Relaxed structures: Fd-3m Pd13Te3(110) on Pnma TiSi(110)

1 cell of Pd13Te3(110) on 3 of TiSi(110), with [1-10] along [1-11]; the film is strained by +1.2% and −4.1% in the plane and +1.9% along its normal. The learned potential PET-MAD placed the film on the substrate, for up to three pairs of terminations. DFT then relaxed up to 6 Å on each side of the interface, with the rest of the substrate held and the rest of the film rigid, and the same atoms of each slab alone.

The interface (78 Pd, 48 Si, 18 Te and 48 Ti atoms), relaxed in r2SCAN+rVV10:
192
Lattice="4.9881 7.4433 0 -9.9762 7.4433 0 0 0 40.32" pbc="T T F"
Si -5.536 4.837 7.44
Si -0.548 4.837 7.44
Ti -3.042 5.649 7.369
Ti 1.946 5.649 7.369
Si -5.536 12.28 7.44
Ti -3.042 13.092 7.369
Si -8.194 8.117 7.665
Si -3.206 8.117 7.665
Si 1.782 8.117 7.665
Ti -5.611 7.326 8.319
Ti -0.623 7.326 8.319
Ti 4.365 7.326 8.319
Ti 0.637 2.788 8.745
Ti -4.351 10.232 8.745
Ti 0.637 10.232 8.745
Si -1.806 2.088 8.915
Si -6.794 9.532 8.915
Si -1.806 9.532 8.915
Si -4.306 5.229 9.428
Si 0.682 5.229 9.428
Si -4.306 12.672 9.428
Ti -1.872 4.489 9.802
Ti -6.86 11.932 9.802
Ti -1.872 11.932 9.802
Ti -8.126 7.371 10.247
Ti -3.138 7.371 10.247
Ti 1.85 7.371 10.247
Si -5.734 6.614 10.71
Si -0.746 6.614 10.71
Si 4.242 6.614 10.71
Si -8.173 9.805 10.944
Si -3.185 9.805 10.944
Si 1.804 9.805 10.944
Ti -0.634 1.622 11.348
Ti -5.622 9.065 11.348
Ti -0.634 9.065 11.348
Ti -4.353 4.475 11.855
Ti 0.636 4.475 11.855
Ti -4.353 11.918 11.855
Si -1.774 3.738 12.251
Si -6.762 11.181 12.251
Si -1.774 11.181 12.251
Si -9.254 6.939 12.521
Si -4.266 6.939 12.521
Si 0.722 6.939 12.521
Ti -6.843 6.191 12.938
Ti -1.855 6.191 12.938
Ti 3.133 6.191 12.938
Ti -8.121 9.07 13.409
Ti -3.133 9.07 13.409
Ti 1.855 9.07 13.409
Si -0.721 0.873 13.822
Si -5.698 8.318 13.84
Si -0.72 8.306 13.846
Si -3.223 4.091 14.106
Si 1.776 4.093 14.102
Si -3.205 11.534 14.124
Ti -0.638 3.348 14.491
Ti -5.621 10.783 14.518
Ti -0.638 10.781 14.51
Ti -4.365 6.229 14.994
Ti 0.639 6.215 15.004
Ti -4.367 13.66 14.978
Si -6.745 5.475 15.42
Si -1.799 5.491 15.365
Si 3.195 5.468 15.403
Si 0.736 1.229 15.673
Si -4.235 8.69 15.716
Si 0.742 8.673 15.692
Ti 3.146 7.927 16.13
Ti -1.824 7.925 16.229
Ti -6.813 7.959 16.162
Ti -3.107 3.376 16.569
Ti 1.868 3.353 16.552
Ti -3.103 10.838 16.616
Si -0.686 2.629 16.908
Si -5.661 10.088 16.983
Si -0.675 10.096 16.959
Si -3.198 5.907 17.243
Si -3.2 13.403 17.21
Si 1.816 5.719 17.366
Ti -0.655 5.076 17.51
Ti -5.568 12.509 17.597
Ti -5.598 5.109 17.693
Ti 0.658 7.889 18.144
Ti -9.375 8.049 18.176
Ti -4.368 8.011 18.228
Si 3.214 7.038 18.662
Si -6.847 7.314 18.719
Si 0.528 3.238 18.878
Si -1.728 7.035 18.856
Si 0.655 10.327 18.897
Ti -1.834 2.115 19.006
Si -4.394 10.533 19.006
Ti -1.91 9.641 19.053
Ti -6.987 9.941 19.092
Pd -3.055 4.855 19.329
Pd -2.93 12.541 19.329
Pd -0.412 5.369 20.158
Pd -5.513 6.434 20.412
Pd -5.457 12.156 20.45
Pd 1.882 6.993 20.633
Pd 4.461 7.54 20.603
Pd -3.089 7.638 20.666
Pd -7.981 8.197 20.666
Pd -0.453 8.279 20.713
Pd -5.44 9.162 20.896
Pd -3.226 2.444 21.008
Pd -0.334 2.74 21.102
Te 2.029 4.351 21.072
Pd -3.134 10.456 21.109
Te -0.688 11.421 21.059
Te -4.133 13.354 22.534
Pd -1.865 6.195 22.75
Pd -4.517 5.505 22.997
Pd -6.894 7.259 23.042
Pd -7.35 10.045 22.963
Pd 0.463 0.974 23.122
Te -2.033 3.63 23.093
Pd 3.313 5.6 23.098
Pd 2.802 8.339 23.066
Pd -2.1 8.973 23.103
Pd 0.475 4.557 23.247
Te 0.413 7.338 23.177
Te -4.438 8.06 23.16
Pd -4.768 10.841 23.221
Pd 0.361 10.085 23.349
Pd -2.043 11.79 23.336
Pd -3.578 13.064 25.125
Pd -0.745 2.626 25.182
Pd -5.718 9.036 25.175
Pd -3.371 4.395 25.305
Pd 1.645 6.226 25.267
Te 1.683 3.504 25.401
Pd -3.295 7.215 25.358
Pd 4.129 7.276 25.425
Pd -0.769 8.256 25.363
Pd -5.876 6.241 25.499
Pd -8.251 8.275 25.498
Pd -3.267 10.131 25.505
Te -0.822 10.987 25.52
Pd -5.873 11.824 25.5
Pd -0.94 5.455 25.589
Pd 1.776 9.059 25.586
Pd 0.24 1.613 27.687
Pd -2.074 3.533 27.688
Pd 0.551 4.372 27.685
Pd -4.394 5.457 27.685
Pd 2.929 5.617 27.686
Te -2.065 6.351 27.686
Te -7.063 7.259 27.684
Pd 0.418 7.257 27.688
Te 2.897 8.167 27.684
Pd -4.698 8.291 27.687
Pd -2.089 8.9 27.685
Pd -7.082 10.036 27.686
Pd 0.288 10.142 27.687
Te -4.572 10.983 27.685
Pd -2.058 11.922 27.689
Pd -4.438 13.671 27.686
Pd -0.907 5.425 29.722
Pd 1.751 9.09 29.723
Pd -5.987 6.172 29.816
Pd -8.142 8.352 29.815
Pd -3.264 10.227 29.817
Pd -5.877 11.732 29.819
Te 1.623 3.584 29.946
Pd -3.318 7.218 29.87
Pd 4.155 7.302 29.863
Te -0.792 10.944 29.945
Pd 1.625 6.307 30.113
Pd -0.782 8.218 30.102
Pd -0.785 2.658 30.197
Pd -3.355 4.408 30.171
Pd -5.462 8.83 30.424
Pd -3.683 13.137 30.428
Pd 0.432 1.029 32.13
Pd 0.464 4.549 32.114
Pd 3.351 5.603 32.109
Pd -4.578 5.971 32.132
Pd -1.935 6.217 32.115
Pd 2.773 8.328 32.118
Pd -2.47 8.946 32.115
Pd 0.375 9.99 32.11
Pd -7.258 10.141 32.085
Pd -1.904 11.814 32.093
Pd -7.052 7.261 32.197
Pd -4.58 10.963 32.207
Te 0.421 7.269 32.339
Te -2.08 3.553 32.381
Te -4.864 8.447 32.963
Te -4.216 13.451 32.995

The strained slab of Fd-3m Pd13Te3(110) alone (78 Pd and 18 Te atoms), relaxed in r2SCAN+rVV10:
96
Lattice="4.9881 7.4433 0 -9.9762 7.4433 0 0 0 25.6" pbc="T T F"
Te 1.708 3.515 6.577
Te -0.873 11.025 6.577
Pd -1.017 5.561 6.738
Pd 1.851 8.98 6.737
Pd -5.873 6.206 6.803
Pd -8.257 8.334 6.803
Pd -3.297 10.239 6.824
Pd -5.844 11.745 6.823
Pd 1.597 6.253 6.93
Pd -3.328 7.271 6.94
Pd 4.162 7.27 6.938
Pd -0.763 8.287 6.931
Pd -5.649 8.974 6.926
Pd -3.493 13.009 6.932
Pd -0.774 2.739 6.959
Pd -3.381 4.359 6.963
Pd 0.457 4.466 9.002
Pd 0.376 10.073 9.003
Pd -7.2 10.153 8.967
Pd -1.942 11.828 8.968
Te -2.077 3.545 9.09
Pd 3.073 5.454 9.129
Pd -7.066 7.269 9.108
Te 0.416 7.269 9.06
Te -4.57 8.175 9.065
Pd -2.241 9.083 9.131
Te -4.576 13.812 9.069
Pd 0.397 1.47 9.151
Pd -4.554 5.63 9.153
Pd -1.94 6.247 9.175
Pd 2.772 8.29 9.173
Pd -4.571 10.99 9.158
Pd -5.722 9.075 11.161
Pd -3.42 12.905 11.16
Pd -0.773 2.728 11.306
Te 1.676 3.542 11.289
Pd -3.382 4.367 11.305
Pd 1.584 6.253 11.29
Pd -0.751 8.284 11.29
Te -0.844 10.997 11.29
Pd -3.329 7.279 11.39
Pd 4.161 7.26 11.389
Pd -5.878 6.253 11.48
Pd -8.253 8.287 11.479
Pd -3.269 10.143 11.486
Pd -5.875 11.837 11.481
Pd -0.942 5.468 11.57
Pd 1.774 9.071 11.566
Pd 0.238 1.625 13.668
Pd -2.076 3.546 13.668
Pd 0.549 4.384 13.666
Pd -4.396 5.469 13.666
Pd 2.927 5.63 13.667
Te -2.067 6.363 13.667
Te -7.065 7.271 13.665
Pd 0.416 7.269 13.669
Te 2.895 8.179 13.665
Pd -4.7 8.303 13.668
Pd -2.091 8.912 13.666
Pd -7.084 10.049 13.667
Pd 0.286 10.154 13.668
Te -4.574 10.995 13.665
Pd -2.06 11.935 13.669
Pd -4.44 13.683 13.666
Pd -0.909 5.438 15.703
Pd 1.749 9.102 15.703
Pd -5.989 6.184 15.797
Pd 4.153 7.314 15.844
Pd -8.144 8.364 15.796
Pd -3.266 10.24 15.798
Pd -5.879 11.744 15.8
Te 1.621 3.596 15.927
Pd -3.32 7.231 15.851
Te -0.794 10.957 15.926
Pd 1.623 6.319 16.094
Pd -0.784 8.23 16.083
Pd -0.787 2.67 16.177
Pd -3.357 4.42 16.152
Pd -5.464 8.843 16.405
Pd -3.685 13.149 16.409
Pd 0.43 1.041 18.111
Pd 0.462 4.562 18.095
Pd 3.349 5.615 18.09
Pd -4.58 5.983 18.113
Pd -1.937 6.229 18.095
Pd 2.771 8.34 18.099
Pd -2.472 8.958 18.096
Pd 0.373 10.002 18.09
Pd -7.26 10.153 18.066
Pd -1.906 11.826 18.074
Pd -7.054 7.273 18.178
Pd -4.582 10.976 18.188
Te 0.419 7.282 18.32
Te -2.082 3.566 18.362
Te -4.866 8.459 18.944
Te -4.218 13.464 18.976

The interface (78 Pd, 48 Si, 18 Te and 48 Ti atoms), relaxed in r2SCAN+rVV10:
192
Lattice="4.9881 7.4433 0 -9.9762 7.4433 0 0 0 40.32" pbc="T T F"
Si -8.141 8.054 7.096
Si -3.152 8.054 7.096
Si 1.836 8.054 7.096
Ti -5.627 7.457 7.713
Ti -0.639 7.457 7.713
Ti 4.349 7.457 7.713
Ti 0.602 2.746 8.213
Ti -4.386 10.189 8.213
Ti 0.602 10.189 8.213
Si -1.855 2.145 8.296
Si -6.843 9.588 8.296
Si -1.855 9.588 8.296
Si -4.355 5.261 8.567
Si 0.633 5.261 8.567
Si -4.355 12.705 8.567
Ti -1.896 4.509 9.225
Ti -6.884 11.953 9.225
Ti -1.896 11.953 9.225
Ti -8.123 7.362 9.624
Ti -3.135 7.362 9.624
Ti 1.853 7.362 9.624
Si -5.708 6.593 10.043
Si -0.72 6.593 10.043
Si 4.268 6.593 10.043
Si -3.172 2.371 10.348
Si -8.161 9.814 10.348
Si -3.172 9.814 10.348
Ti -0.628 1.622 10.721
Ti -5.616 9.065 10.721
Ti -0.628 9.065 10.721
Ti -4.343 4.509 11.163
Ti 0.645 4.509 11.163
Ti -4.343 11.952 11.163
Si -1.756 3.751 11.629
Si -6.744 11.195 11.629
Si -1.756 11.195 11.629
Si -9.251 6.955 11.896
Si -4.263 6.955 11.896
Si 0.725 6.955 11.896
Ti -6.847 6.202 12.316
Ti -1.859 6.202 12.316
Ti 3.129 6.202 12.316
Ti -8.121 9.07 12.768
Ti -3.133 9.07 12.768
Ti 1.855 9.07 12.768
Si -0.722 0.879 13.185
Si -5.71 8.322 13.185
Si -0.722 8.322 13.185
Si -3.216 4.101 13.464
Si 1.772 4.101 13.464
Si -3.216 11.544 13.464
Ti -0.639 3.353 13.881
Ti -5.627 10.796 13.881
Ti -0.639 10.796 13.881
Ti -4.348 13.672 14.342
Ti -4.338 6.229 14.357
Ti 0.638 6.234 14.355
Si -6.74 5.464 14.769
Si -1.768 5.478 14.785
Si 3.203 5.476 14.762
Si 0.724 1.29 14.985
Si 0.74 8.713 15.037
Si -4.259 8.693 15.05
Ti -6.849 7.938 15.447
Ti 3.148 7.936 15.518
Ti -1.827 7.955 15.526
Ti -3.121 10.816 15.941
Ti -3.11 3.407 15.969
Ti 1.849 3.387 15.986
Si -0.684 2.631 16.346
Si -0.672 10.101 16.344
Si -5.712 10.043 16.36
Si -3.171 5.907 16.643
Si 1.789 5.868 16.641
Si -3.197 13.284 16.597
Ti -5.622 12.505 16.97
Ti -5.607 5.134 17.065
Ti -0.63 5.084 17.068
Ti -9.33 7.946 17.329
Ti -4.3 8.01 17.525
Ti 0.708 7.991 17.468
Si -6.878 7.293 17.929
Si 3.283 7.097 18.109
Si -1.686 7.187 18.14
Si -4.34 10.496 18.233
Si 0.705 10.404 18.32
Si 0.627 2.912 18.396
Ti -1.861 2.206 18.537
Ti -1.949 9.733 18.498
Ti -6.875 9.742 18.644
Ti -3.17 12.624 19.012
Ti 1.742 5.107 19.05
Ti -3.247 5.218 19.075
Si -5.749 4.38 19.514
Si -0.854 4.526 19.498
Si -5.71 12.074 19.478
Pd 0.401 0.754 19.713
Pd -5.447 6.878 19.702
Pd 0.027 8.811 20.046
Pd -2.841 7.826 20.135
Pd 2.789 7.617 20.381
Pd -4.757 9.945 20.475
Pd -2.708 2.942 20.818
Pd 0.262 3.153 20.983
Pd -7.297 8.821 21.06
Pd -2.029 10.59 21.068
Pd -4.967 13.392 21.211
Te 0.554 6.509 21.272
Pd -7.161 11.596 21.281
Pd -4.565 4.872 21.417
Pd -1.866 5.454 21.437
Te -7.355 6.226 21.505
Te -0.834 0.919 22.74
Pd -3.508 8.718 22.741
Pd -3.8 11.549 23.093
Pd 1.626 7.981 23.297
Pd 1.402 2.281 23.403
Pd -3.84 3.236 23.447
Pd -1.224 3.417 23.382
Pd 1.004 5.039 23.377
Pd -6.071 7.923 23.378
Pd 3.619 5.842 23.541
Te -3.662 6.217 23.506
Pd -1.118 7.059 23.544
Te -1.235 9.743 23.461
Te -6.043 10.486 23.467
Pd -6.226 5.041 23.62
Pd -8.649 6.88 23.653
Pd -0.278 0.609 25.386
Pd 2.599 4.003 25.47
Pd -2.396 5.004 25.46
Pd -0.011 8.65 25.581
Pd -2.494 10.687 25.551
Pd -2.513 2.224 25.729
Te -0.007 5.95 25.729
Pd -5.056 6.788 25.674
Pd -4.982 9.618 25.68
Pd 0.051 3.247 25.796
Te -7.494 5.935 25.809
Pd 2.429 6.796 25.798
Pd -7.551 8.656 25.797
Pd -4.941 12.546 25.803
Pd -4.886 4.03 25.883
Pd -2.614 7.87 25.887
Pd -1.124 1.199 27.983
Te 1.239 2.231 27.982
Te -3.765 3.139 27.982
Pd -1.434 4.028 27.985
Pd 1.22 5.008 27.984
Pd -6.375 5.114 27.985
Pd -3.748 5.948 27.985
Te 3.73 5.954 27.982
Pd -1.124 6.787 27.983
Pd -8.721 6.894 27.986
Pd -6.068 7.872 27.983
Pd 1.254 8.032 27.983
Te -3.739 8.766 27.984
Pd -1.256 9.672 27.985
Pd -6.373 10.706 27.985
Pd -3.764 11.315 27.983
Pd -4.911 4.061 30.02
Pd -2.582 7.84 30.02
Pd 0.16 3.323 30.113
Pd 2.425 6.704 30.116
Pd -7.661 8.587 30.114
Pd -4.938 12.642 30.115
Pd -2.507 2.273 30.161
Te -7.454 5.916 30.243
Te -0.051 5.999 30.243
Pd -4.992 9.633 30.168
Pd -0.049 8.722 30.41
Pd -2.457 10.633 30.4
Pd -2.459 5.073 30.494
Pd -5.029 6.823 30.468
Pd -0.369 0.665 30.725
Pd -7.136 11.245 30.721
Pd -3.889 3.299 32.415
Pd -1.242 3.444 32.428
Pd -6.288 4.961 32.407
Pd 1.044 5.113 32.383
Pd -8.566 6.786 32.391
Pd -1.21 6.964 32.412
Pd 1.677 8.018 32.407
Pd -6.253 8.386 32.43
Pd -3.609 8.632 32.412
Pd -4.144 11.361 32.413
Pd 1.25 2.233 32.495
Pd 3.722 5.935 32.505
Te -1.253 9.684 32.636
Te -3.754 5.968 32.679
Te -0.902 0.98 33.293
Te -6.538 10.862 33.261

The interface (78 Pd, 48 Si, 18 Te and 48 Ti atoms), relaxed in r2SCAN+rVV10:
192
Lattice="4.9881 7.4433 0 -9.9762 7.4433 0 0 0 40.32" pbc="T T F"
Si -8.141 8.054 7.351
Si -3.152 8.054 7.351
Si 1.836 8.054 7.351
Ti -5.627 7.457 7.968
Ti -0.639 7.457 7.968
Ti 4.349 7.457 7.968
Ti 0.602 2.746 8.469
Ti -4.386 10.189 8.469
Ti 0.602 10.189 8.469
Si -1.855 2.145 8.552
Si -6.843 9.588 8.552
Si -1.855 9.588 8.552
Si -4.355 5.261 8.822
Si 0.633 5.261 8.822
Si -4.355 12.705 8.822
Ti -1.896 4.509 9.48
Ti -6.884 11.953 9.48
Ti -1.896 11.953 9.48
Ti -8.123 7.362 9.879
Ti -3.135 7.362 9.879
Ti 1.853 7.362 9.879
Si -5.708 6.593 10.299
Si -0.72 6.593 10.299
Si 4.268 6.593 10.299
Si -3.172 2.371 10.603
Si -8.161 9.814 10.603
Si -3.172 9.814 10.603
Ti -0.628 1.622 10.977
Ti -5.616 9.065 10.977
Ti -0.628 9.065 10.977
Ti -4.343 4.509 11.418
Ti 0.645 4.509 11.418
Ti -4.343 11.952 11.418
Si -1.756 3.751 11.885
Si -6.744 11.195 11.885
Si -1.756 11.195 11.885
Si -9.251 6.955 12.151
Si -4.263 6.955 12.151
Si 0.725 6.955 12.151
Ti -6.847 6.202 12.572
Ti -1.859 6.202 12.572
Ti 3.129 6.202 12.572
Ti -8.121 9.07 13.023
Ti -3.133 9.07 13.023
Ti 1.855 9.07 13.023
Si -0.722 0.879 13.441
Si -5.71 8.322 13.441
Si -0.722 8.322 13.441
Si -3.216 4.101 13.719
Si 1.772 4.101 13.719
Si -3.216 11.544 13.719
Ti -0.639 3.353 14.137
Ti -5.627 10.796 14.137
Ti -0.639 10.796 14.137
Ti -4.349 6.235 14.6
Ti 0.639 6.239 14.595
Ti -4.343 13.679 14.606
Si -6.749 5.481 15.047
Si -1.769 5.479 15.029
Si 3.225 5.484 15.03
Si 0.708 1.276 15.306
Si -4.279 8.715 15.306
Si 0.717 8.736 15.267
Ti -6.855 7.967 15.736
Ti -1.859 7.963 15.734
Ti 3.121 7.973 15.728
Ti -3.131 3.409 16.24
Ti 1.864 3.395 16.225
Ti -3.122 10.843 16.202
Si -0.707 2.655 16.639
Si -5.701 10.1 16.617
Si -0.699 10.111 16.595
Si -3.203 5.897 16.865
Si 1.775 5.881 16.862
Si -3.205 13.338 16.888
Ti -0.629 5.116 17.309
Ti -5.612 12.595 17.308
Ti -5.617 5.129 17.351
Ti 0.55 7.962 17.637
Ti -9.376 7.993 17.745
Ti -4.347 7.988 17.748
Si 3.092 7.331 18.217
Si -1.789 7.191 18.307
Si -6.84 7.305 18.252
Si 0.694 3.021 18.546
Si -4.287 10.432 18.503
Si 0.721 10.349 18.58
Ti -1.88 9.691 18.805
Ti -6.831 9.806 18.918
Ti -1.776 2.371 18.976
Ti -3.199 5.209 19.284
Ti 1.858 5.202 19.285
Ti -3.096 12.559 19.279
Si -5.685 4.32 19.83
Si -5.608 11.977 19.751
Si -0.671 4.731 19.859
Pd -5.493 6.639 20.096
Pd 1.532 7.937 20.06
Pd 4.205 6.829 20.229
Pd -8.174 7.779 20.217
Pd -3.028 7.728 20.32
Pd 0.671 2.942 20.93
Pd -4.475 10.121 20.872
Pd -3.883 3.165 21.038
Te -0.742 8.237 21.524
Pd -1.872 10.65 21.504
Pd 0.655 5.79 21.58
Pd -6.919 11.751 21.61
Pd -2.088 5.426 21.67
Te -1.565 1.684 21.786
Te -6.584 8.986 21.909
Te -3.529 13.075 21.958
Te -4.706 5.39 22.663
Pd 4.412 6.636 23.216
Pd -2.643 3.499 23.548
Pd -4.779 11.324 23.542
Pd -0.348 7.322 23.807
Pd -5.211 7.829 23.787
Pd -2.813 9.208 23.752
Pd -0.203 10.087 23.798
Pd -0.055 1.9 23.864
Pd -0.255 4.614 23.914
Te 2.196 5.478 23.876
Pd -7.894 7.412 23.924
Pd -7.445 10.298 23.922
Pd -2.026 12.202 23.871
Pd 2.2 8.229 23.983
Pd -2.839 6.394 24.153
Te -4.173 10.258 25.848
Pd -4.1 4.489 25.901
Pd -3.948 12.97 25.89
Pd -1.669 2.666 26.084
Pd 0.968 3.392 26.133
Te -1.523 5.314 26.13
Pd -6.28 6.226 26.121
Pd 1.008 6.407 26.131
Pd 3.676 7.266 26.077
Pd -1.408 8.098 26.139
Te -9.007 8.287 26.12
Pd -6.493 9.023 26.122
Te 0.901 9.226 26.086
Pd -6.556 11.971 26.066
Pd -4.001 7.679 26.208
Pd -1.728 10.856 26.167
Pd -7.818 7.365 28.176
Pd -5.102 10.966 28.18
Pd -0.17 4.599 28.261
Pd -2.775 6.291 28.266
Pd 2.208 8.155 28.267
Pd -0.163 10.181 28.267
Pd -0.224 1.724 28.378
Te -5.215 5.447 28.377
Te 2.268 5.448 28.376
Pd -2.718 9.168 28.377
Pd -5.273 8.152 28.485
Pd -7.647 10.185 28.484
Pd -2.663 12.042 28.492
Pd -5.269 13.735 28.487
Pd -2.62 3.53 28.556
Pd -0.322 7.361 28.558
Pd 0.845 3.537 30.605
Pd -1.471 5.448 30.623
Pd -3.789 7.356 30.604
Pd 3.514 7.559 30.598
Pd -8.82 8.132 30.592
Pd -4.096 10.206 30.595
Pd -1.465 10.777 30.601
Te -1.503 2.664 30.669
Pd -4.115 4.629 30.718
Pd 1.172 6.265 30.718
Pd -6.424 6.363 30.682
Te -1.444 8.226 30.67
Te -6.46 9.169 30.687
Pd 1.022 9.169 30.657
Pd -6.496 11.977 30.678
Te -3.967 12.89 30.667
Pd -2.652 12.02 32.748
Pd -5.271 13.774 32.748
Pd -0.224 1.74 32.799
Pd -2.597 3.486 32.795
Pd -0.336 7.415 32.792
Pd -5.228 8.156 32.779
Pd -2.707 9.167 32.802
Pd -7.68 10.193 32.781
Pd -0.179 4.631 32.931
Pd -2.758 6.274 32.933
Pd -7.825 7.424 33.003
Pd 2.247 8.134 32.963
Pd -0.192 10.213 32.965
Pd -5.082 10.925 33.005
Te -5.176 5.417 33.1
Te 2.242 5.483 33.098

The strained slab of Fd-3m Pd13Te3(110) alone (78 Pd and 18 Te atoms), relaxed in r2SCAN+rVV10:
96
Lattice="4.9881 7.4433 0 -9.9762 7.4433 0 0 0 25.6" pbc="T T F"
Te -2.008 3.459 6.59
Te -1.464 8.49 7.21
Te -6.386 9.29 7.298
Te -4.007 13.065 7.27
Pd -1.427 1.073 7.531
Pd -1.301 5.834 7.517
Pd -3.846 7.644 7.481
Pd 0.962 9.384 7.511
Pd -1.434 11.055 7.504
Pd 0.434 3.527 7.594
Pd -4.064 4.918 7.607
Pd -6.462 6.55 7.61
Pd -8.762 8.283 7.595
Pd -4.08 10.44 7.601
Pd -6.508 12.008 7.577
Pd 1.42 6.578 7.674
Pd -2.35 3.541 9.23
Pd -0.389 7.688 9.444
Pd -5.307 14.052 9.375
Pd -7.658 10.264 9.491
Pd -2.732 12.226 9.54
Pd -5.263 8.435 9.61
Pd -2.648 9.365 9.711
Te 2.36 5.513 9.785
Te -5.276 5.703 9.802
Pd -2.768 6.409 9.815
Pd -0.182 1.912 9.864
Pd -0.139 4.879 9.879
Pd 2.21 8.334 9.864
Pd -0.033 10.456 9.851
Pd -7.79 7.518 10.013
Pd -5.172 11.232 10.004
Pd 1.036 6.631 11.922
Pd -3.963 13.116 11.93
Pd -1.596 3.017 11.958
Pd 1.053 3.583 11.983
Pd -3.958 4.722 11.996
Te -1.462 5.699 12.017
Pd 3.703 7.547 11.992
Pd -3.932 7.742 11.977
Pd -1.312 8.387 11.992
Te -8.951 8.491 12.04
Pd -6.455 9.395 11.971
Te 1.06 9.391 12.017
Te -3.939 10.277 12.011
Pd -1.628 11.219 11.972
Pd -6.308 6.513 12.077
Pd -6.569 12.275 12.101
Pd -7.812 7.569 14.092
Pd -5.096 11.17 14.096
Pd -0.164 4.803 14.177
Pd -2.769 6.495 14.182
Pd 2.213 8.359 14.184
Pd -0.157 10.385 14.184
Pd -0.218 1.928 14.294
Te -5.209 5.651 14.293
Te 2.274 5.652 14.292
Pd -2.713 9.371 14.293
Pd -5.267 8.355 14.402
Pd -7.642 10.389 14.401
Pd -2.658 12.245 14.408
Pd -5.263 13.938 14.403
Pd -2.615 3.733 14.473
Pd -0.316 7.565 14.474
Pd 0.851 3.74 16.521
Pd -1.465 5.652 16.54
Pd -3.783 7.559 16.52
Pd 3.519 7.763 16.514
Pd -8.815 8.335 16.508
Pd -4.09 10.409 16.511
Pd -1.459 10.981 16.517
Te -1.497 2.868 16.585
Pd -4.109 4.833 16.634
Pd 1.178 6.468 16.634
Pd -6.418 6.566 16.598
Te -1.438 8.43 16.586
Te -6.454 9.373 16.603
Pd 1.028 9.373 16.573
Pd -6.49 12.181 16.594
Te -3.962 13.094 16.583
Pd -0.218 1.944 18.715
Pd -2.591 3.69 18.711
Pd -0.33 7.619 18.709
Pd -5.222 8.36 18.695
Pd -2.701 9.371 18.718
Pd -7.674 10.396 18.697
Pd -2.646 12.224 18.665
Pd -5.265 13.978 18.665
Pd -0.174 4.834 18.847
Pd -2.752 6.478 18.849
Pd -7.82 7.628 18.92
Pd 2.253 8.337 18.88
Pd -0.186 10.416 18.881
Pd -5.076 11.129 18.922
Te -5.17 5.621 19.017
Te 2.248 5.686 19.014
